Relaxed structures: amorphous Al38Hf35Zr27 oxide

A learned potential made each cell by melting and quenching, and DFT then relaxed it at 0 K.

A cell of the glass, with its volume free (Al14Hf13O67Zr10), relaxed in r2SCAN+rVV10:
104
Lattice="10.6271 0 0 0 10.6271 0 0 0 10.6271" pbc="T T T"
O 5.93 4.955 0.242
O 7.11 10.364 0.171
O 2.497 10.551 0.323
O 8.53 5.356 0.414
Zr 3.919 5.911 0.516
Hf 2.539 1.882 0.684
Zr 9.98 3.084 0.803
Hf 5.689 2.894 0.886
O 3.816 3.78 1.021
Hf 1.637 8.936 0.952
O 7.837 7.735 1.221
O 5.268 7.631 1.356
O 10.615 7.403 1.661
O 0.761 1.927 1.765
O 8.915 1.762 1.945
O 2.255 5.478 1.962
Zr 6.869 5.802 1.982
O 9.352 9.919 2.038
Hf 7.544 0.19 2.195
O 6.929 3.793 2.343
Al 10.433 0.655 2.541
O 5.913 1.465 2.484
Al 0.71 6.011 2.544
O 3.306 1.962 2.562
O 10.206 4.615 2.57
O 4.906 5.547 2.627
O 2.823 8.199 2.56
O 1.181 10.076 2.651
Al 4.556 8.221 2.873
Hf 3.428 4.136 3.135
Hf 9.03 8.175 3.072
O 7.09 9.216 3.407
O 4.358 9.952 3.425
O 8.166 6.385 3.454
Al 2.52 9.655 3.723
Al 4.361 1.152 3.77
Hf 6.838 2.668 4.108
Al 9.416 5.141 4.133
O 0.018 6.714 4.088
O 7.941 1.021 4.198
O 1.784 3.43 4.174
O 10.519 1.137 4.255
O 4.768 2.998 4.358
O 5.051 7.703 4.492
O 9.667 9.126 4.644
Al 1.39 1.836 4.724
O 7.914 4.329 4.665
O 3.083 5.511 4.741
O 2.705 0.651 4.781
O 2.124 8.836 5.221
O 5.408 0.829 5.276
Hf 5.913 9.45 5.382
Al 4.338 6.462 5.489
Zr 9.237 0.421 5.743
O 10.228 4.618 5.676
Hf 0.383 8.039 5.746
Zr 1.793 4.387 6.011
O 6.841 2.871 6.182
Al 7.068 4.627 6.189
O 5.539 5.415 6.193
O 7.723 9.825 6.229
O 1.259 2.18 6.441
O 1.176 6.37 6.706
O 4.252 9.381 6.707
O 0.209 9.972 6.654
Zr 5.024 2.362 6.845
O 3.578 3.852 6.926
Zr 2.406 10.386 6.87
O 9.419 7.447 6.965
O 6.368 8.075 7.008
O 3.776 6.787 7.24
O 9.169 1.606 7.432
O 7.919 5.307 7.52
Hf 9.955 5.425 7.541
Al 8.054 8.469 7.526
O 3.701 1.072 7.825
O 1.042 4.294 7.925
Al 4.514 5.132 7.878
Al 4.863 8.151 7.943
O 1.708 8.654 8.028
O 6.229 1.134 8.241
Zr 0.332 2.394 8.414
O 5.716 3.912 8.355
O 8.957 9.804 8.486
O 1.206 0.545 8.575
Hf 2.008 6.7 8.633
Al 0.185 9.713 8.578
O 9.403 3.921 9.014
Al 4.806 0.533 9.115
Hf 8.071 0.902 9.121
O 7.887 7.687 9.249
O 3.34 5.263 9.285
O 0.092 6.379 9.25
O 5.283 6.986 9.341
O 4.996 9.437 9.271
Zr 7.44 4.511 9.393
O 9.714 1.548 10.03
O 0.092 8.935 10.203
O 7.291 2.66 10.277
O 1.182 3.036 10.27
Hf 6.36 8.394 10.425
O 4.526 1.568 10.491
Zr 9.44 7.274 10.542
O 2.563 7.411 10.508
